Relaxed crystal structures

LiVO(P2O7) (P21/c), relaxed in r2SCAN:
{"group": "P2_1/c", "cell": {"a": 7.502, "b": 13.832, "c": 6.145, "beta": 100.8}, "sites": [["Li", "4e", 0.1191, 0.2404, 0.1979], ["V", "4e", 0.2178, 0.5946, 0.79], ["P", "4e", 0.1822, 0.5229, 0.2805], ["P", "4e", 0.3603, 0.1173, 0.5411], ["O", "4e", 0.0138, -0.0057, 0.2319], ["O", "4e", 0.0944, 0.689, 0.735], ["O", "4e", 0.2003, 0.5931, 0.0958], ["O", "4e", 0.2383, 0.2036, 0.4828], ["O", "4e", 0.2992, 0.0704, 0.7588], ["O", "4e", 0.26, 0.5682, 0.5023], ["O", "4e", 0.3513, 0.0421, 0.3647], ["O", "4e", 0.4436, 0.6511, 0.8643]]}

Y2VO4(PO4) (I-4m2), relaxed in r2SCAN:
{"group": "I-4m2", "cell": {"a": 7.03, "c": 6.154}, "sites": [["Y", "2a", 0, 0, 0], ["Y", "2c", 0, 0.5, 0.25], ["V", "2b", 0, 0, 0.5], ["P", "2d", 0, 0.5, 0.75], ["O", "8i", 0.1846, 0, 0.6786], ["O", "8i", 0.3275, 0, 0.0938]]}

In2VO4(PO4) (Amm2), relaxed in r2SCAN:
{"group": "Amm2", "cell": {"a": 6.732, "b": 5.541, "c": 8.251}, "sites": [["In", "4c", 0.2536, 0, 0.997], ["V", "2a", 0, 0, 0.3582], ["P", "2b", 0.5, 0, 0.647], ["O", "4c", 0.2065, 0, 0.2482], ["O", "4c", 0.3107, 0, 0.7474], ["O", "4d", 0, 0.2604, 0.4778], ["O", "4e", 0.5, 0.2315, 0.5355]]}

YHf2VO8 (I-42m), relaxed in r2SCAN:
{"group": "I-42m", "cell": {"a": 5.047, "c": 10.899}, "sites": [["V", "2a", 0, 0, 0], ["Y", "2b", 0, 0, 0.5], ["Hf", "4d", 0, 0.5, 0.25], ["O", "8i", 0.202, 0.202, 0.0874], ["O", "8i", 0.2029, 0.2029, 0.3324]]}

YHf2VO8 (I222), relaxed in r2SCAN:
{"group": "I222", "cell": {"a": 5.143, "b": 4.952, "c": 10.947}, "sites": [["V", "2a", 0, 0, 0], ["Y", "2c", 0, 0, 0.5], ["Hf", "4j", 0, 0.5, 0.2392], ["O", "8k", 0.1894, 0.2158, 0.0863], ["O", "8k", 0.1946, 0.2121, 0.3321]]}

Y2VO4(AsO4) (I-4m2), relaxed in r2SCAN:
{"group": "I-4m2", "cell": {"a": 7.099, "c": 6.29}, "sites": [["Y", "2a", 0, 0, 0], ["Y", "2c", 0, 0.5, 0.25], ["V", "2b", 0, 0, 0.5], ["As", "2d", 0, 0.5, 0.75], ["O", "8i", 0.1837, 0, 0.6748], ["O", "8i", 0.3187, 0, 0.0764]]}

Al2VO4(PO4) (C2), relaxed in r2SCAN:
{"group": "C2", "cell": {"a": 7.331, "b": 7.347, "c": 7.197, "beta": 89.91}, "sites": [["Al", "4c", 0.1981, 0, 0.2408], ["P", "2a", 0, 0.3007, 0], ["V", "2b", 0, 0.6952, 0.5], ["O", "4c", 0.0689, 0.1817, 0.1593], ["O", "4c", 0.1548, 0.4221, 0.9312], ["O", "4c", 0.9479, 0.8252, 0.6881], ["O", "4c", 0.8186, 0.5632, 0.4402]]}

Sc2VO4(PO4) (I-4m2), relaxed in r2SCAN:
{"group": "I-4m2", "cell": {"a": 6.699, "c": 5.948}, "sites": [["Sc", "2a", 0, 0, 0], ["Sc", "2c", 0, 0.5, 0.25], ["V", "2b", 0, 0, 0.5], ["P", "2d", 0, 0.5, 0.75], ["O", "8i", 0.1916, 0, 0.6862], ["O", "8i", 0.3211, 0, 0.0867]]}

Y2NbVO8 (I-4), relaxed in r2SCAN:
{"group": "I-4", "cell": {"a": 5.126, "c": 11.084}, "sites": [["V", "2a", 0, 0, 0], ["Nb", "2c", 0, 0.5, 0.25], ["Y", "2b", 0, 0, 0.5], ["Y", "2d", 0, 0.5, 0.75], ["O", "8g", 0.2332, 0.1627, 0.0838], ["O", "8g", 0.8388, 0.7698, 0.3349]]}

Ba2VReO8 (I-4), relaxed in r2SCAN:
{"group": "I-4", "cell": {"a": 5.554, "c": 12.592}, "sites": [["V", "2a", 0, 0, 0], ["Re", "2c", 0, 0.5, 0.25], ["Ba", "2b", 0, 0, 0.5], ["Ba", "2d", 0, 0.5, 0.75], ["O", "8g", 0.2204, 0.1258, 0.0792], ["O", "8g", 0.8898, 0.7356, 0.3251]]}

Zn2VReO8 (C2), relaxed in r2SCAN:
{"group": "C2", "cell": {"a": 8.009, "b": 8.123, "c": 7.443, "beta": 89.69}, "sites": [["Zn", "4c", 0.1904, 0, 0.3022], ["Re", "2a", 0, 0.3139, 0], ["V", "2b", 0, 0.7149, 0.5], ["O", "4c", 0.0821, 0.1913, 0.1667], ["O", "4c", 0.1552, 0.4365, 0.9095], ["O", "4c", 0.9694, 0.837, 0.685], ["O", "4c", 0.8275, 0.5956, 0.4691]]}
